Relaxed structures: In0.375Ga0.625As0.4375Sb0.5625/AlSb on AlSb(001)

Each layer is strained to the substrate's lattice, and an alloy is one quasirandom cell.

Bulk In0.375Ga0.625As0.4375Sb0.5625, strained in its (001) plane (7 As, 10 Ga, 6 In and 9 Sb atoms), relaxed in r2SCAN+rVV10:
32
Lattice="8.7186 0 0 0 8.7186 0 0 0 11.9429" pbc="T T T"
In 0.039 0.11 0.56
Ga 4.32 0.142 0.605
Ga 8.638 4.25 0.649
Ga 4.432 4.24 0.684
As 6.552 4.275 1.989
Sb 6.455 0.041 2.108
Sb 2.159 4.305 2.162
Sb 2.258 0.052 2.275
In 6.506 6.378 3.557
In 6.606 2.305 3.719
Ga 2.219 6.498 3.683
Ga 2.115 2.223 3.817
As 0.065 2.225 5.21
Sb 0.051 6.52 5.182
Sb 4.301 2.303 5.305
Sb 4.314 6.396 5.3
In 8.643 0.105 6.772
In 4.448 0.005 6.85
In 0.02 4.28 6.868
Ga 4.339 4.329 6.955
As 2.271 4.315 8.337
As 6.444 4.333 8.305
Sb 2.167 0.026 8.441
As 6.561 0.048 8.412
Ga 6.513 6.516 9.606
Ga 6.504 2.229 9.743
Ga 2.203 6.387 9.691
Ga 2.212 2.315 9.823
As 8.707 2.321 11.048
Sb 8.701 6.41 11.08
As 4.366 2.222 11.156
Sb 4.37 6.524 11.19

A superlattice of the two layers (24 Al, 9 As, 15 Ga, 9 In and 39 Sb atoms), relaxed in r2SCAN:
96
Lattice="8.7186 0 0 0 8.7186 0 0 0 36.4027" pbc="T T T"
Ga 4.309 0.027 0.643
In 0.043 8.705 0.646
Ga 4.409 4.334 0.69
Ga 8.666 4.359 0.655
As 6.555 4.329 1.975
Sb 6.44 0.008 2.148
Sb 2.161 4.348 2.196
Sb 2.268 0.015 2.329
In 6.502 6.371 3.618
In 6.606 2.323 3.687
Ga 2.113 2.228 3.812
Ga 2.223 6.496 3.761
As 0.058 2.232 5.202
Sb 0.048 6.523 5.23
Sb 4.306 2.316 5.294
Sb 4.318 6.395 5.356
In 8.642 0.124 6.789
In 4.451 0.027 6.859
In 0.017 4.272 6.884
Ga 4.342 4.317 6.974
As 2.273 4.308 8.344
As 6.442 4.325 8.315
As 6.559 0.056 8.424
Sb 2.17 0.032 8.454
Ga 6.508 6.514 9.606
Ga 2.207 6.381 9.697
Ga 6.501 2.234 9.752
Ga 2.213 2.321 9.833
As 8.701 2.337 11.04
Sb 8.696 6.397 11.072
As 4.369 2.228 11.164
Sb 4.374 6.518 11.203
In 0.038 0.114 12.449
Ga 4.32 0.148 12.545
Ga 4.445 4.235 12.649
Ga 8.626 4.247 12.604
Sb 6.476 0.047 14.012
As 6.557 4.267 13.981
Sb 2.156 4.297 14.099
Sb 2.232 0.058 14.172
In 6.533 6.416 15.492
Ga 2.191 6.513 15.568
Ga 2.099 2.204 15.736
In 6.624 2.258 15.685
Sb 0.075 6.526 17.138
As 0.09 2.195 17.209
Sb 4.281 2.21 17.23
Sb 4.291 6.502 17.164
Al 0.028 0.097 18.57
Al 0.049 4.266 18.599
Al 4.327 4.369 18.739
Al 4.348 8.705 18.667
Sb 6.572 0.012 20.134
Sb 2.16 0.007 20.181
Sb 2.148 4.349 20.236
Sb 6.582 4.349 20.15
Al 2.177 2.165 21.741
Al 6.548 2.177 21.697
Al 6.574 6.543 21.673
Al 2.153 6.551 21.722
Sb 4.374 2.176 23.242
Sb 4.375 6.542 23.204
Sb 8.71 2.174 23.256
Sb 8.709 6.543 23.263
Al 8.712 0.002 24.787
Al 4.366 4.367 24.762
Al 8.714 4.357 24.783
Al 4.368 8.71 24.764
Sb 2.185 4.36 26.303
Sb 6.535 4.36 26.316
Sb 2.184 8.717 26.299
Sb 6.536 8.717 26.311
Al 2.178 2.176 27.837
Al 6.538 2.174 27.844
Al 2.177 6.542 27.837
Al 6.54 6.544 27.843
Sb -0.001 2.174 29.383
Sb 4.357 2.165 29.368
Sb -0.001 6.543 29.378
Sb 4.357 6.553 29.364
Al 4.364 4.36 30.865
Al 8.707 4.362 30.91
Al 0.001 8.714 30.928
Al 4.352 8.717 30.922
Sb 2.2 4.362 32.395
Sb 6.511 4.362 32.429
Sb 2.18 8.712 32.473
Sb 6.532 8.714 32.459
Al 2.188 2.214 33.957
Al 6.52 2.19 33.974
Al 2.204 6.499 33.974
Al 6.503 6.526 33.989
Sb 0.001 6.44 35.443
Sb 4.343 2.193 35.519
Sb 0.004 2.266 35.454
Sb 4.343 6.528 35.57
